Relaxed crystal structures

Fe2GeS4 (I-42m), relaxed in r2SCAN:
{"group": "I-42m", "cell": {"a": 5.904, "c": 9.152}, "sites": [["Ge", "2a", 0, 0, 0], ["Fe", "4c", 0, 0.5, 0], ["S", "8i", 0.2307, 0.2307, 0.1224]]}

Fe2GeS4 (I-42m), relaxed in r2SCANh:
{"group": "I-42m", "cell": {"a": 5.976, "c": 9}, "sites": [["Ge", "2a", 0, 0, 0], ["Fe", "4c", 0, 0.5, 0], ["S", "8i", 0.2267, 0.2267, 0.1242]]}
